Relaxed point defects in RbLiZnO2 (C2/m)

Each is one defect in a periodic cell, named by the atoms that it adds and removes. Nearby atoms may have rearranged, and its site needn't be the most stable one. Unless it was free, the lattice is the bulk crystal's, which may come from another functional.

One interstitial H atom (HLi16O32Rb16Zn16, charge +1), loosely relaxed in r2SCAN:
81
Lattice="3.9327 -6.7587 -7.4286 -3.9327 -6.7587 7.4286 -10.8425 0 -0.0379" pbc="T T T"
Li -3.42 -6.758 -7.138
O -5.378 -6.759 -7.008
Zn -7.174 -6.758 -6.168
O -7.728 -8.453 -5.314
O -2.239 -6.758 -5.347
O -7.728 -5.063 -5.315
Rb -4.846 -8.541 -4.697
Rb 0.708 -6.759 -4.693
Rb -4.846 -4.979 -4.697
H -2.823 -6.76 -4.586
Rb -7.59 -10.141 -2.764
Rb -7.592 -6.758 -2.772
Rb -7.59 -3.376 -2.765
Rb -2.137 -8.529 -2.665
Rb -2.136 -4.988 -2.667
O -4.588 -10.14 -2.168
O 0.813 -8.454 -2.153
O -4.541 -6.76 -2.228
O 0.813 -5.066 -2.153
O -4.588 -3.381 -2.168
Zn -5.133 -11.832 -1.35
Zn 0.282 -10.147 -1.279
Zn -5.136 -8.436 -1.32
Zn 0.265 -6.76 -1.298
Zn -5.135 -5.085 -1.32
Zn 0.282 -3.373 -1.279
Zn -5.133 -1.688 -1.35
O -6.91 -8.439 -0.451
O -6.91 -5.078 -0.452
Li -8.906 -11.827 -0.389
O -6.893 -11.814 -0.413
Li -3.474 -10.142 -0.384
O -1.499 -10.137 -0.414
Li -8.921 -8.437 -0.422
Li -3.469 -6.759 -0.389
O -1.507 -6.759 -0.422
Li -8.92 -5.081 -0.422
Li -3.474 -3.376 -0.384
O -1.499 -3.381 -0.413
Li -8.905 -1.691 -0.389
O -6.893 -1.703 -0.412
Li -7.416 -10.098 0.339
Li -7.383 -6.759 0.34
Li -7.414 -3.419 0.339
O -3.921 -11.838 0.408
Li -1.924 -11.827 0.38
O -9.351 -10.127 0.387
O -3.938 -8.451 0.394
Li -1.951 -8.444 0.392
O -9.355 -6.759 0.372
O -3.938 -5.067 0.394
Li -1.95 -5.075 0.392
O -9.351 -3.391 0.387
O -3.92 -1.681 0.408
Li -1.924 -1.691 0.38
Zn -5.66 -11.616 1.187
Zn -11.125 -6.758 1.243
Zn -5.66 -1.897 1.189
Zn -11.132 -10.12 1.254
Zn -5.707 -8.42 1.263
Zn -5.707 -5.095 1.263
Zn -11.132 -3.397 1.254
O -11.683 -8.44 2.116
O -6.269 -6.758 2.139
O -11.683 -5.076 2.116
O -6.284 -10.101 2.168
O -6.283 -3.414 2.168
Rb -8.694 -8.425 2.713
Rb -3.263 -6.76 2.744
Rb -8.695 -5.094 2.713
Rb -3.236 -10.12 2.766
Rb -3.236 -3.399 2.766
Rb -11.534 -6.758 4.632
Rb -6.074 -8.428 4.672
Rb -6.073 -5.089 4.671
O -3.088 -8.444 5.303
O -8.52 -6.76 5.257
O -3.088 -5.076 5.303
Zn -3.646 -6.76 6.156
Li -7.399 -6.759 7.042
O -5.418 -6.759 7.023

One interstitial H atom (HLi16O32Rb16Zn16, charge -1), relaxed in r2SCAN:
81
Lattice="3.9327 -6.7587 -7.4286 -3.9327 -6.7587 7.4286 -10.8425 0 -0.0379" pbc="T T T"
Li -3.43 -6.765 -7.066
O -5.394 -6.772 -7.02
Zn -7.168 -6.76 -6.175
O -7.703 -8.448 -5.324
O -2.311 -6.757 -5.293
O -7.741 -5.067 -5.322
Rb -4.764 -8.456 -4.719
Rb 0.655 -6.745 -4.697
Rb -4.767 -5.072 -4.67
Rb -7.54 -10.153 -2.753
Rb -2.148 -8.49 -2.795
Rb -7.574 -6.771 -2.802
Rb -7.575 -3.363 -2.802
Rb -2.215 -5.069 -2.718
O 0.821 -8.457 -2.159
O -4.583 -6.754 -2.168
O 0.751 -5.069 -2.215
O -4.583 -3.383 -2.171
O -4.609 -10.142 -2.143
Zn -5.162 -11.828 -1.285
Zn 0.3 -10.155 -1.292
Zn -5.143 -8.426 -1.324
Zn 0.26 -6.762 -1.316
Zn 0.261 -3.375 -1.315
Zn -5.143 -1.712 -1.325
Zn -5.21 -5.068 -1.21
O -7.032 -5.068 -0.637
O -6.923 -8.466 -0.487
Li -8.913 -5.068 -0.478
O -6.923 -1.67 -0.489
Li -8.881 -11.827 -0.369
O -6.912 -11.826 -0.406
Li -3.496 -10.126 -0.367
O -1.481 -10.136 -0.404
Li -8.884 -8.433 -0.414
Li -3.497 -6.754 -0.393
O -1.507 -6.76 -0.422
Li -3.496 -3.382 -0.394
O -1.507 -3.375 -0.422
Li -8.884 -1.703 -0.414
O -9.366 -6.748 0.328
Li -7.32 -6.69 0.299
O -9.366 -3.388 0.329
Li -7.319 -3.446 0.298
O -3.918 -11.826 0.415
Li -1.929 -11.826 0.408
O -9.326 -10.123 0.41
Li -7.362 -10.129 0.364
O -3.931 -8.452 0.407
Li -1.935 -8.446 0.357
O -3.945 -5.068 0.367
Li -1.971 -5.068 0.375
O -3.93 -1.685 0.406
Li -1.935 -1.691 0.357
Zn -5.723 -8.434 1.25
Zn -11.102 -6.751 1.232
Zn -11.102 -3.384 1.233
Zn -5.722 -1.701 1.248
Zn -5.702 -11.825 1.296
Zn -11.101 -10.134 1.252
Zn -5.478 -5.069 1.687
O -6.438 -6.818 2.027
O -6.434 -3.317 2.026
O -6.245 -10.136 2.138
O -11.635 -8.446 2.104
O -11.643 -5.068 2.105
Rb -3.276 -10.153 2.733
Rb -8.695 -8.434 2.71
Rb -3.131 -6.862 2.734
Rb -8.632 -5.067 2.651
Rb -3.129 -3.273 2.735
H -4.672 -5.071 3.107
Rb -6.079 -8.401 4.633
Rb -11.47 -6.741 4.675
Rb -6.23 -5.068 4.88
O -3.112 -8.439 5.269
O -8.54 -6.755 5.286
O -2.961 -5.069 5.39
Zn -3.632 -6.741 6.136
O -5.412 -6.759 7.025
Li -7.429 -6.768 7.062

One interstitial H atom (HLi16O32Rb16Zn16, atomic moments summing to 0.7 μB), loosely relaxed in r2SCAN:
81
Lattice="3.9327 -6.7587 -7.4286 -3.9327 -6.7587 7.4286 -10.8425 0 -0.0379" pbc="T T T"
Li -3.413 -6.758 -7.144
O -5.385 -6.758 -7.018
Zn -7.174 -6.759 -6.165
O -2.203 -6.755 -5.409
O -7.74 -8.451 -5.313
O -7.737 -5.063 -5.314
Rb -4.848 -8.545 -4.684
Rb 0.713 -6.763 -4.707
Rb -4.851 -4.977 -4.682
H -2.786 -6.759 -4.629
Rb -7.592 -10.137 -2.759
Rb -7.593 -6.757 -2.768
Rb -7.591 -3.375 -2.759
Rb -2.153 -8.537 -2.654
Rb -2.15 -4.975 -2.661
O -4.586 -10.136 -2.168
O -4.563 -6.761 -2.201
O -4.587 -3.384 -2.171
O 0.829 -8.457 -2.146
O 0.83 -5.065 -2.149
Zn -5.137 -11.832 -1.343
Zn 0.281 -10.146 -1.279
Zn -5.146 -8.438 -1.315
Zn 0.261 -6.759 -1.31
Zn -5.145 -5.081 -1.316
Zn 0.281 -3.373 -1.28
Zn -5.137 -1.687 -1.344
Li -8.905 -11.825 -0.388
O -6.904 -11.805 -0.432
Li -3.474 -10.136 -0.388
O -1.493 -10.136 -0.405
Li -8.921 -8.437 -0.42
O -6.92 -8.44 -0.445
Li -3.472 -6.759 -0.391
O -1.503 -6.761 -0.416
Li -8.921 -5.081 -0.42
O -6.92 -5.079 -0.445
Li -3.474 -3.382 -0.388
O -1.494 -3.383 -0.405
Li -8.905 -1.692 -0.388
O -6.904 -1.712 -0.432
Li -7.409 -10.103 0.346
Li -7.382 -6.759 0.345
Li -7.408 -3.415 0.344
O -3.91 -11.824 0.39
Li -1.925 -11.826 0.378
O -9.352 -10.127 0.388
O -3.93 -8.448 0.4
Li -1.948 -8.444 0.397
O -9.356 -6.76 0.375
O -3.929 -5.07 0.4
Li -1.947 -5.075 0.395
O -9.351 -3.391 0.386
O -3.911 -1.693 0.389
Li -1.926 -1.691 0.377
Zn -5.663 -11.644 1.208
Zn -11.122 -6.759 1.247
Zn -5.664 -1.87 1.208
Zn -11.128 -10.121 1.263
Zn -5.701 -8.421 1.267
Zn -5.702 -5.095 1.266
Zn -11.128 -3.395 1.262
O -11.687 -8.438 2.122
O -6.269 -6.759 2.144
O -11.687 -5.081 2.122
O -6.29 -10.086 2.161
O -6.289 -3.43 2.162
Rb -8.69 -8.424 2.71
Rb -3.265 -6.762 2.742
Rb -8.691 -5.099 2.709
Rb -3.242 -10.128 2.757
Rb -3.243 -3.395 2.756
Rb -11.527 -6.756 4.638
Rb -6.077 -8.423 4.679
Rb -6.078 -5.089 4.678
O -8.515 -6.759 5.245
O -3.088 -8.442 5.294
O -3.088 -5.074 5.296
Zn -3.647 -6.76 6.154
Li -7.405 -6.759 7.041
O -5.419 -6.758 7.019
